Relaxed structures from a DFT study of interstitial He at the intrinsic stacking fault on (111) in ZnTe (F-43m)

They can include metastable forms and reference structures, such as a clean host or a free molecule. Learned potentials proposed many of the starting structures, and made any amorphous part.

A guest at one site (HeTe96Zn96), relaxed in r2SCAN:
193
Lattice="12.9704 -7.4884 0 0 14.9769 0 0 0 28.2747" pbc="T T T"
Te 6.484 -3.744 2.63
Te 10.808 -3.744 2.63
Te -0.001 0 2.63
Te 4.323 0.001 2.632
Te 8.646 0 2.63
Te 2.162 3.744 2.632
Te 6.484 3.744 2.632
Te 10.808 3.744 2.63
Te 0 7.488 2.63
Te 4.323 7.488 2.63
Te 8.646 7.488 2.63
Te 2.161 11.233 2.63
Zn 8.646 -4.992 3.511
Zn 2.161 -1.248 3.513
Zn 6.485 -1.248 3.513
Zn 10.808 -1.248 3.512
Zn 0 2.496 3.514
Zn 4.323 2.496 3.516
Zn 8.646 2.496 3.513
Zn 2.161 6.24 3.513
Zn 6.484 6.24 3.513
Zn 10.808 6.24 3.512
Zn -0.001 9.985 3.511
Zn 4.323 9.985 3.512
Te 8.646 -4.992 6.157
Te 2.161 -1.248 6.161
Te 6.485 -1.248 6.161
Te 10.808 -1.248 6.159
Te 0 2.496 6.161
Te 4.323 2.496 6.163
Te 8.646 2.496 6.161
Te 2.162 6.24 6.161
Te 6.484 6.24 6.161
Te 10.808 6.24 6.159
Te -0.001 9.985 6.157
Te 4.323 9.985 6.159
Zn 10.807 -6.24 7.04
Zn 4.323 -2.496 7.043
Zn 8.647 -2.497 7.04
Zn 2.161 1.248 7.046
Zn 6.485 1.248 7.046
Zn 10.809 1.248 7.04
Zn 0 4.992 7.043
Zn 4.323 4.992 7.046
Zn 8.646 4.992 7.043
Zn 2.161 8.737 7.04
Zn 6.485 8.737 7.04
Zn -0.001 12.48 7.04
Te 10.806 -6.24 9.687
Te 4.323 -2.496 9.69
Te 8.647 -2.498 9.687
Te 2.162 1.248 9.693
Te 6.484 1.248 9.693
Te 10.81 1.248 9.687
Te -0.001 4.992 9.69
Te 4.323 4.992 9.693
Te 8.646 4.992 9.69
Te 12.969 4.99 9.687
Te 2.159 8.738 9.687
Te 6.486 8.738 9.687
Zn 6.485 -3.744 10.577
Zn 10.809 -3.745 10.577
Zn 4.323 -0.003 10.584
Zn 8.649 -0.002 10.567
Zn 2.159 3.745 10.584
Zn 6.486 3.745 10.584
Zn 10.808 3.744 10.577
Zn 0 7.488 10.577
Zn 4.323 7.492 10.568
Zn 8.645 7.488 10.577
Zn 12.967 7.487 10.567
Zn 2.161 11.233 10.577
Te 6.486 -3.74 13.234
Te 10.81 -3.748 13.234
Te 4.323 0 13.239
Te 8.667 -0.013 13.224
Te 2.161 3.744 13.239
Te 6.485 3.744 13.239
Te 10.805 3.74 13.234
Te 0.004 7.488 13.234
Te 4.323 7.512 13.224
Te 8.642 7.488 13.234
Te 12.948 7.476 13.224
Te 2.159 11.237 13.234
Zn 4.323 -2.494 14.126
Zn 8.651 -2.503 14.129
Zn 2.124 1.227 14.12
Zn 6.521 1.227 14.119
Zn 10.816 1.247 14.129
Zn 0 4.991 14.126
Zn 4.322 5.034 14.12
Zn 8.645 4.991 14.126
Zn 12.965 4.985 14.129
Zn 2.158 8.744 14.129
Zn 6.487 8.744 14.129
Zn 10.8 8.735 14.129
He 4.323 2.496 15.242
Te 4.323 -2.494 16.781
Te 8.652 -2.5 16.784
Te 2.129 1.23 16.791
Te 6.516 1.229 16.791
Te 10.814 1.245 16.784
Te 0.001 4.991 16.781
Te 4.323 5.029 16.791
Te 8.644 4.991 16.781
Te 12.964 4.988 16.784
Te 2.16 8.743 16.783
Te 6.485 8.743 16.783
Te 10.802 8.734 16.784
Zn 6.485 -3.739 17.671
Zn 10.812 -3.748 17.671
Zn 4.323 0.007 17.658
Zn 8.667 -0.012 17.685
Zn 2.168 3.74 17.658
Zn 6.478 3.74 17.658
Zn 10.804 3.741 17.671
Zn 0.004 7.486 17.671
Zn 4.323 7.513 17.685
Zn 8.641 7.486 17.671
Zn 12.949 7.476 17.685
Zn 2.161 11.238 17.671
Te 6.485 -3.743 20.316
Te 10.809 -3.746 20.316
Te 4.323 0.001 20.309
Te 8.651 -0.003 20.326
Te 2.162 3.743 20.309
Te 6.483 3.743 20.309
Te 10.807 3.743 20.316
Te 0.001 7.488 20.316
Te 4.323 7.494 20.326
Te 8.644 7.488 20.316
Te 12.964 7.485 20.326
Te 2.161 11.234 20.316
Zn 8.646 -4.992 21.198
Zn 10.813 -1.251 21.203
Zn 2.163 -1.247 21.197
Zn 6.482 -1.247 21.197
Zn 0.002 2.497 21.197
Zn 4.323 2.496 21.196
Zn 8.644 2.497 21.197
Zn 2.161 6.238 21.197
Zn 6.484 6.237 21.197
Zn 10.803 6.237 21.203
Zn -0.001 9.985 21.198
Zn 4.323 9.99 21.203
Te 8.646 -4.992 23.845
Te 2.162 -1.248 23.845
Te 6.484 -1.248 23.845
Te 10.81 -1.249 23.849
Te 0 2.496 23.845
Te 4.323 2.496 23.844
Te 8.645 2.496 23.845
Te 2.161 6.239 23.845
Te 6.484 6.239 23.845
Te 10.806 6.239 23.849
Te -0.001 9.984 23.845
Te 4.323 9.987 23.849
Zn 10.808 -6.24 24.728
Zn 4.323 -2.494 24.73
Zn 8.646 -2.496 24.728
Zn 2.162 1.248 24.728
Zn 6.484 1.248 24.728
Zn 10.808 1.248 24.728
Zn 0.001 4.991 24.73
Zn 4.323 4.991 24.728
Zn 8.644 4.991 24.73
Zn 2.161 8.736 24.728
Zn 6.485 8.736 24.728
Zn 0 12.481 24.728
Te 10.808 -6.24 27.375
Te 4.323 -2.495 27.377
Te 8.646 -2.496 27.375
Te 2.161 1.248 27.375
Te 6.484 1.248 27.375
Te 10.808 1.248 27.375
Te 0 4.992 27.377
Te 4.323 4.992 27.375
Te 8.645 4.992 27.377
Te 2.161 8.736 27.375
Te 6.484 8.736 27.375
Te -0.001 12.481 27.375
Zn 6.485 -3.744 28.257
Zn 10.808 -3.744 28.258
Zn 0 0 28.258
Zn 4.323 0.001 28.259
Zn 8.646 0 28.258
Zn 2.162 3.744 28.259
Zn 6.484 3.744 28.259
Zn 10.808 3.744 28.257
Zn -0.001 7.488 28.257
Zn 4.323 7.488 28.258
Zn 8.646 7.488 28.257
Zn 2.161 11.233 28.257

A guest at one site (HeTe96Zn96), relaxed in r2SCAN:
193
Lattice="12.9704 -7.4884 0 0 14.9769 0 0 0 28.2747" pbc="T T T"
Te 6.49 -3.747 2.63
Te 10.814 -3.747 2.631
Te 0.005 -0.002 2.631
Te 4.327 -0.002 2.629
Te 8.651 -0.003 2.63
Te 2.166 3.741 2.63
Te 6.49 3.742 2.63
Te 10.814 3.741 2.63
Te 0.005 7.484 2.629
Te 4.328 7.485 2.63
Te 8.653 7.486 2.629
Te 2.166 11.23 2.63
Zn 8.652 -4.995 3.513
Zn 2.166 -1.251 3.513
Zn 10.813 -1.251 3.513
Zn 6.488 -1.25 3.511
Zn 0.005 2.493 3.516
Zn 4.328 2.494 3.513
Zn 8.652 2.493 3.512
Zn 2.166 6.237 3.513
Zn 6.492 6.239 3.511
Zn 10.814 6.238 3.513
Zn 0.005 9.98 3.511
Zn 4.328 9.982 3.513
Te 8.652 -4.995 6.16
Te 2.166 -1.25 6.16
Te 10.813 -1.252 6.16
Te 6.485 -1.249 6.157
Te 0.004 2.493 6.164
Te 4.327 2.493 6.16
Te 8.651 2.493 6.16
Te 2.166 6.236 6.16
Te 6.494 6.24 6.157
Te 10.814 6.238 6.16
Te 0.004 9.977 6.157
Te 4.328 9.982 6.16
Zn 10.813 -6.244 7.049
Zn 8.647 -2.497 7.033
Zn 2.166 1.245 7.049
Zn 6.489 1.247 7.043
Zn 10.812 1.244 7.043
Zn 0.004 4.989 7.049
Zn 4.332 4.991 7.033
Zn 8.653 4.989 7.043
Zn 2.168 8.732 7.043
Zn 6.49 8.735 7.043
Zn 0.004 12.473 7.033
Zn 4.326 12.477 7.043
Te 8.631 -2.488 9.68
Te 2.167 1.244 9.694
Te 6.487 1.248 9.69
Te 10.812 1.24 9.69
Te 0.005 4.989 9.694
Te 4.349 5 9.68
Te 8.656 4.989 9.69
Te 2.168 8.729 9.69
Te 6.492 8.736 9.69
Te 10.813 8.732 9.694
Te 0.005 12.453 9.68
Te 4.324 12.477 9.69
Zn 10.778 -3.727 10.57
Zn 4.327 -0.003 10.578
Zn 8.647 0.003 10.581
Zn 6.498 3.741 10.581
Zn 10.81 3.733 10.581
Zn 2.202 3.761 10.57
Zn 0.005 7.483 10.578
Zn 4.333 7.491 10.581
Zn 8.653 7.485 10.578
Zn 2.169 11.222 10.581
Zn 6.482 11.23 10.581
Zn 0.005 14.932 10.57
He 0.004 2.492 11.691
Te 10.781 -3.73 13.243
Te 4.327 -0.004 13.235
Te 8.646 0 13.237
Te 6.496 3.743 13.237
Te 10.813 3.733 13.237
Te 2.199 3.758 13.243
Te 0.005 7.483 13.235
Te 4.334 7.488 13.237
Te 8.653 7.485 13.235
Te 2.167 11.221 13.237
Te 6.484 11.231 13.237
Te 0.005 14.935 13.243
Zn 10.82 -6.241 14.115
Zn 8.631 -2.489 14.143
Zn 2.16 1.247 14.115
Zn 6.486 1.247 14.129
Zn 10.812 1.238 14.129
Zn 0.005 4.98 14.115
Zn 4.349 5 14.143
Zn 8.657 4.989 14.129
Zn 2.168 8.726 14.129
Zn 6.494 8.736 14.129
Zn 0.005 12.452 14.143
Zn 4.323 12.478 14.129
Te 10.815 -6.244 16.775
Te 8.647 -2.498 16.793
Te 2.165 1.245 16.775
Te 6.489 1.246 16.784
Te 10.813 1.241 16.784
Te 0.005 4.986 16.775
Te 4.333 4.991 16.793
Te 8.654 4.988 16.784
Te 2.168 8.73 16.784
Te 6.492 8.734 16.784
Te 0.005 12.471 16.793
Te 4.326 12.477 16.784
Zn 10.815 -3.749 17.666
Zn 0.005 -0.003 17.666
Zn 4.325 -0.002 17.668
Zn 8.65 -0.001 17.674
Zn 2.166 3.739 17.666
Zn 6.494 3.741 17.674
Zn 10.812 3.736 17.674
Zn 0.005 7.48 17.668
Zn 4.331 7.487 17.674
Zn 8.656 7.486 17.668
Zn 2.168 11.225 17.674
Zn 6.486 11.229 17.674
Te 10.814 -3.748 20.313
Te 0.005 -0.004 20.313
Te 4.327 -0.003 20.314
Te 8.651 -0.003 20.319
Te 2.167 3.74 20.313
Te 6.492 3.74 20.319
Te 10.813 3.739 20.319
Te 0.005 7.483 20.314
Te 4.329 7.486 20.319
Te 8.653 7.485 20.314
Te 2.168 11.228 20.319
Te 6.489 11.229 20.319
Zn 8.653 -4.996 21.197
Zn 2.166 -1.252 21.197
Zn 6.489 -1.251 21.199
Zn 10.814 -1.253 21.197
Zn 0.005 2.492 21.196
Zn 4.328 2.493 21.197
Zn 8.652 2.492 21.203
Zn 2.167 6.236 21.197
Zn 6.492 6.237 21.199
Zn 10.815 6.237 21.197
Zn 0.005 9.979 21.199
Zn 4.329 9.981 21.203
Te 8.652 -4.996 23.845
Te 2.167 -1.251 23.845
Te 6.49 -1.251 23.846
Te 10.814 -1.252 23.845
Te 0.005 2.493 23.844
Te 4.328 2.493 23.845
Te 8.652 2.493 23.849
Te 2.167 6.237 23.845
Te 6.491 6.237 23.846
Te 10.814 6.237 23.845
Te 0.005 9.98 23.846
Te 4.329 9.981 23.849
Zn 10.814 -6.243 24.727
Zn 4.328 -2.499 24.729
Zn 8.652 -2.499 24.728
Zn 2.166 1.245 24.727
Zn 6.49 1.245 24.729
Zn 10.814 1.244 24.729
Zn 0.005 4.988 24.727
Zn 4.329 4.989 24.728
Zn 8.653 4.99 24.729
Zn 2.167 8.732 24.729
Zn 6.491 8.733 24.729
Zn 0.005 12.477 24.728
Te 10.814 -6.243 27.374
Te 4.328 -2.499 27.376
Te 8.652 -2.499 27.375
Te 2.166 1.245 27.374
Te 6.49 1.245 27.376
Te 10.814 1.245 27.376
Te 0.005 4.989 27.374
Te 4.328 4.989 27.375
Te 8.652 4.99 27.376
Te 2.167 8.733 27.376
Te 6.49 8.734 27.376
Te 0.005 12.478 27.375
Zn 6.49 -3.747 28.258
Zn 10.814 -3.747 28.258
Zn 0.005 -0.003 28.258
Zn 4.328 -0.002 28.257
Zn 8.652 -0.003 28.258
Zn 2.167 3.741 28.258
Zn 6.49 3.742 28.258
Zn 10.814 3.741 28.258
Zn 0.005 7.485 28.257
Zn 4.329 7.485 28.258
Zn 8.653 7.486 28.257
Zn 2.167 11.23 28.258

A guest at one site (HeTe96Zn96), relaxed in r2SCAN:
193
Lattice="12.9704 -7.4884 0 0 14.9769 0 0 0 28.2747" pbc="T T T"
He 2.161 1.248 1.746
Te 10.811 -3.746 2.63
Te 8.66 -0.004 2.63
Te 12.967 0.014 2.63
Te 6.482 3.743 2.63
Te 10.798 3.735 2.63
Te 4.326 7.502 2.63
Te 8.633 7.484 2.63
Te 2.161 11.236 2.63
Te 6.495 11.223 2.63
Te 4.379 -0.032 2.653
Te 2.161 3.809 2.653
Te 12.914 7.456 2.653
Zn 6.528 -1.273 3.533
Zn 10.818 -1.251 3.515
Zn 2.161 -1.243 3.512
Zn 0.004 2.494 3.512
Zn 4.319 2.494 3.512
Zn 8.639 2.489 3.515
Zn 12.967 2.506 3.515
Zn 6.475 6.238 3.515
Zn 10.764 6.215 3.533
Zn 2.161 6.291 3.533
Zn 4.326 9.995 3.515
Zn 8.653 9.977 3.515
Te 8.648 -4.994 6.162
Te 6.493 -1.253 6.174
Te 2.161 -1.248 6.162
Te 10.81 -1.249 6.162
Te 0 2.496 6.162
Te 4.322 2.496 6.162
Te 8.645 2.494 6.162
Te 12.969 2.499 6.162
Te 6.482 6.24 6.162
Te 10.8 6.236 6.174
Te 2.161 6.25 6.174
Te 4.323 9.987 6.162
Zn 10.809 -6.241 7.046
Zn 4.323 -2.495 7.046
Zn 2.161 1.248 7.045
Zn 6.484 1.248 7.046
Zn 10.808 1.248 7.044
Zn 0 4.992 7.046
Zn 4.322 4.992 7.046
Zn 6.485 8.737 7.044
Zn 0 12.482 7.045
Zn 8.654 -2.5 7.052
Zn 8.639 4.988 7.052
Zn 2.161 8.745 7.052
Te 10.808 -6.241 9.692
Te 4.323 -2.496 9.692
Te 8.649 -2.498 9.696
Te 2.161 1.248 9.692
Te 6.484 1.248 9.692
Te 10.808 1.248 9.69
Te 0 4.992 9.692
Te 4.322 4.992 9.692
Te 8.643 4.991 9.696
Te 2.161 8.74 9.696
Te 6.485 8.737 9.69
Te -0.001 12.481 9.692
Zn 6.485 -3.744 10.579
Zn 10.81 -3.745 10.582
Zn 0 0 10.579
Zn 4.323 0 10.579
Zn 8.647 0 10.579
Zn 2.161 3.744 10.579
Zn 6.482 3.743 10.582
Zn 10.808 3.744 10.579
Zn -0.001 7.489 10.579
Zn 4.323 7.489 10.579
Zn 8.646 7.489 10.579
Zn 2.161 11.236 10.582
Te 6.484 -3.745 13.235
Te 10.808 -3.744 13.237
Te -0.001 0 13.235
Te 4.323 0 13.235
Te 8.646 0 13.235
Te 12.969 0 13.235
Te 2.161 3.744 13.235
Te 6.484 3.744 13.237
Te 10.808 3.744 13.235
Te 4.323 7.489 13.235
Te 8.646 7.489 13.235
Te 2.161 11.233 13.237
Zn 10.808 -6.241 14.127
Zn 4.323 -2.496 14.127
Zn 8.645 -2.496 14.126
Zn 2.161 1.248 14.127
Zn 6.484 1.248 14.127
Zn 10.808 1.248 14.127
Zn -0.001 4.993 14.127
Zn 4.322 4.993 14.127
Zn 8.647 4.993 14.126
Zn 12.969 4.992 14.127
Zn 2.161 8.736 14.126
Zn 6.484 8.737 14.127
Te 10.808 -6.24 16.781
Te 4.323 -2.496 16.781
Te 8.645 -2.495 16.78
Te 2.161 1.248 16.781
Te 6.485 1.248 16.781
Te 10.808 1.248 16.782
Te -0.001 4.993 16.781
Te 4.323 4.993 16.781
Te 8.648 4.993 16.78
Te 2.161 8.735 16.78
Te 6.485 8.737 16.782
Te -0.001 12.48 16.781
Zn 6.484 -3.744 17.668
Zn 10.806 -3.743 17.664
Zn -0.001 0 17.666
Zn 4.323 0 17.666
Zn 8.646 0 17.668
Zn 2.161 3.745 17.666
Zn 6.486 3.745 17.664
Zn 10.808 3.744 17.668
Zn -0.001 7.488 17.668
Zn 4.323 7.488 17.668
Zn 8.646 7.489 17.668
Zn 2.161 11.231 17.664
Te 6.484 -3.744 20.314
Te 10.804 -3.742 20.309
Te -0.001 0 20.31
Te 4.323 0 20.31
Te 8.646 0.001 20.314
Te 2.161 3.745 20.311
Te 6.488 3.747 20.309
Te 10.809 3.745 20.314
Te -0.001 7.488 20.314
Te 4.323 7.488 20.314
Te 8.647 7.489 20.314
Te 2.161 11.228 20.308
Zn 8.646 -4.992 21.196
Zn 12.965 -4.99 21.185
Zn 6.484 -1.248 21.196
Zn 10.807 -1.248 21.196
Zn 4.327 2.499 21.185
Zn 8.647 2.497 21.196
Zn 2.161 6.24 21.196
Zn 6.485 6.241 21.196
Zn 10.808 6.241 21.196
Zn -0.001 9.984 21.196
Zn 4.323 9.984 21.196
Zn 2.161 13.724 21.185
Te 8.646 -4.992 23.843
Te 12.962 -4.988 23.83
Te 6.484 -1.248 23.843
Te 10.808 -1.248 23.843
Te 4.33 2.501 23.83
Te 8.647 2.497 23.843
Te 2.161 6.24 23.843
Te 6.485 6.241 23.843
Te 10.808 6.241 23.843
Te -0.001 9.984 23.843
Te 4.323 9.984 23.843
Te 2.161 13.72 23.83
Zn 10.807 -6.24 24.726
Zn 4.323 -2.496 24.726
Zn 8.646 -2.496 24.726
Zn 2.161 1.248 24.67
Zn 6.485 1.248 24.726
Zn 10.808 1.248 24.726
Zn -0.001 4.993 24.726
Zn 4.323 4.993 24.726
Zn 8.647 4.993 24.726
Zn 2.161 8.736 24.726
Zn 6.485 8.737 24.726
Zn -0.001 12.48 24.726
Te 2.161 1.248 27.304
Te 10.808 -6.24 27.373
Te 4.323 -2.496 27.373
Te 8.647 -2.496 27.373
Te 6.485 1.248 27.374
Te 10.808 1.248 27.373
Te -0.001 4.993 27.374
Te 4.323 4.993 27.374
Te 8.646 4.992 27.373
Te 2.161 8.737 27.373
Te 6.484 8.737 27.373
Te -0.001 12.481 27.373
Zn 6.485 -3.744 28.256
Zn 10.808 -3.744 28.257
Zn 0.002 0.002 28.259
Zn 4.32 0.002 28.259
Zn 8.646 0 28.256
Zn 2.161 3.742 28.259
Zn 6.485 3.744 28.257
Zn 10.808 3.745 28.255
Zn 0 7.489 28.255
Zn 4.322 7.489 28.256
Zn 8.646 7.488 28.255
Zn 2.161 11.233 28.257

A guest at one site (HeTe96Zn96), relaxed in r2SCAN:
193
Lattice="12.9704 -7.4884 0 0 14.9769 0 0 0 28.2747" pbc="T T T"
He 4.323 2.496 0.865
Te 10.806 -3.743 2.631
Te 0.002 0.001 2.631
Te 4.324 -0.01 2.637
Te 8.644 0.001 2.63
Te 12.968 0.002 2.63
Te 2.153 3.749 2.636
Te 6.493 3.75 2.637
Te 10.81 3.746 2.631
Te 4.323 7.486 2.629
Te 8.649 7.49 2.631
Te 2.161 11.23 2.631
Te 6.486 11.23 2.632
Zn 8.647 -4.992 3.515
Zn 12.967 -4.991 3.515
Zn 6.484 -1.251 3.516
Zn 10.806 -1.246 3.513
Zn 8.649 2.498 3.515
Zn 2.158 6.242 3.515
Zn 6.488 6.243 3.514
Zn 10.812 6.242 3.513
Zn 0 9.985 3.514
Zn 4.323 9.981 3.513
Zn 2.163 13.726 3.516
Zn 4.323 2.496 3.555
Te 8.647 -4.992 6.162
Te 12.968 -4.993 6.163
Te 6.486 -1.25 6.163
Te 10.808 -1.248 6.161
Te 4.323 2.496 6.187
Te 8.648 2.496 6.163
Te 2.161 6.243 6.162
Te 6.485 6.242 6.162
Te 10.808 6.24 6.161
Te -0.001 9.985 6.162
Te 4.323 9.985 6.161
Te 2.16 13.727 6.164
Zn 10.808 -6.241 7.045
Zn 4.323 -2.497 7.045
Zn 8.648 -2.497 7.045
Zn 2.155 1.244 7.05
Zn 6.491 1.244 7.049
Zn 10.809 1.247 7.045
Zn -0.001 4.993 7.043
Zn 4.323 5 7.048
Zn 8.647 4.993 7.043
Zn 12.969 4.992 7.046
Zn 2.161 8.738 7.045
Zn 6.485 8.738 7.045
Te 10.808 -6.241 9.692
Te 4.323 -2.497 9.692
Te 8.647 -2.497 9.692
Te 2.16 1.247 9.695
Te 6.486 1.247 9.695
Te 10.809 1.248 9.692
Te -0.001 4.992 9.69
Te 4.323 4.994 9.694
Te 8.647 4.992 9.69
Te 2.161 8.737 9.691
Te 6.485 8.737 9.692
Te -0.001 12.48 9.692
Zn 6.485 -3.744 10.579
Zn 10.809 -3.745 10.579
Zn 4.323 -0.001 10.579
Zn 8.648 -0.001 10.581
Zn 2.161 3.745 10.578
Zn 6.485 3.745 10.578
Zn 10.808 3.744 10.579
Zn 0 7.488 10.579
Zn 4.323 7.491 10.58
Zn 8.646 7.488 10.579
Zn 12.968 7.487 10.581
Zn 2.161 11.233 10.579
Te 6.484 -3.744 13.235
Te 10.808 -3.745 13.235
Te -0.001 -0.001 13.236
Te 4.323 0 13.235
Te 8.647 -0.001 13.236
Te 2.161 3.744 13.234
Te 6.485 3.744 13.234
Te 10.808 3.744 13.235
Te 0 7.488 13.235
Te 4.323 7.489 13.235
Te 8.646 7.488 13.235
Te 2.161 11.233 13.235
Zn 10.807 -6.241 14.127
Zn 4.323 -2.496 14.127
Zn 8.646 -2.497 14.127
Zn 2.161 1.248 14.126
Zn 6.485 1.248 14.126
Zn 10.809 1.248 14.127
Zn -0.001 4.992 14.127
Zn 4.323 4.992 14.125
Zn 8.646 4.992 14.126
Zn 2.161 8.736 14.126
Zn 6.485 8.736 14.126
Zn -0.001 12.48 14.127
Te 10.808 -6.24 16.781
Te 4.323 -2.496 16.782
Te 8.646 -2.497 16.781
Te 2.162 1.248 16.78
Te 6.484 1.248 16.78
Te 10.808 1.248 16.781
Te 0 4.992 16.781
Te 4.323 4.992 16.779
Te 8.647 4.992 16.781
Te 2.161 8.736 16.781
Te 6.485 8.736 16.781
Te 0 12.48 16.781
Zn 6.485 -3.745 17.668
Zn 10.808 -3.744 17.667
Zn 0 0 17.667
Zn 4.323 0 17.668
Zn 8.646 0 17.666
Zn 2.162 3.744 17.667
Zn 6.485 3.744 17.667
Zn 10.809 3.744 17.667
Zn 0 7.488 17.667
Zn 4.323 7.488 17.665
Zn 8.647 7.488 17.667
Zn 2.161 11.232 17.668
Te 6.485 -3.745 20.313
Te 10.808 -3.744 20.312
Te 0.001 0 20.312
Te 4.323 0 20.313
Te 8.645 0 20.312
Te 2.162 3.744 20.312
Te 6.484 3.744 20.312
Te 10.809 3.745 20.312
Te -0.001 7.489 20.312
Te 4.323 7.487 20.31
Te 8.648 7.489 20.312
Te 2.161 11.231 20.313
Zn 8.647 -4.992 21.196
Zn 2.162 -1.249 21.194
Zn 6.485 -1.249 21.194
Zn 10.807 -1.247 21.193
Zn 0 2.497 21.194
Zn 4.323 2.496 21.197
Zn 8.647 2.497 21.193
Zn 2.161 6.24 21.192
Zn 6.486 6.24 21.192
Zn 10.81 6.241 21.193
Zn -0.001 9.984 21.195
Zn 4.323 9.982 21.193
Te 8.647 -4.992 23.843
Te 6.485 -1.249 23.841
Te 10.805 -1.246 23.84
Te 0 2.497 23.84
Te 4.323 2.496 23.844
Te 8.647 2.497 23.839
Te 2.16 6.241 23.839
Te 6.486 6.241 23.839
Te 10.812 6.242 23.84
Te -0.001 9.985 23.842
Te 4.323 9.98 23.839
Te 2.162 13.727 23.841
Zn 10.81 -6.239 24.725
Zn 8.646 -2.497 24.726
Zn 12.967 -2.494 24.716
Zn 2.16 1.246 24.724
Zn 6.487 1.247 24.723
Zn 10.808 1.249 24.725
Zn 4.323 4.995 24.723
Zn 8.65 4.994 24.715
Zn 2.16 8.736 24.724
Zn 6.486 8.736 24.725
Zn 0.001 12.48 24.725
Zn 4.324 12.476 24.717
Te 10.81 -6.238 27.373
Te 8.645 -2.497 27.373
Te 12.95 -2.484 27.364
Te 2.153 1.244 27.367
Te 6.493 1.243 27.366
Te 10.806 1.251 27.373
Te 4.324 5.002 27.365
Te 8.667 5.005 27.364
Te 2.159 8.735 27.372
Te 6.486 8.735 27.373
Te 0.003 12.48 27.373
Te 4.324 12.456 27.365
Zn 4.322 -0.04 28.242
Zn 2.128 3.766 28.243
Zn 6.52 3.763 28.243
Zn 10.802 -3.746 28.26
Zn -0.001 -0.001 28.257
Zn 8.648 -0.001 28.256
Zn 12.966 0.007 28.258
Zn 10.816 3.744 28.259
Zn 4.323 7.49 28.255
Zn 8.65 7.496 28.259
Zn 2.157 11.226 28.26
Zn 6.491 11.227 28.26
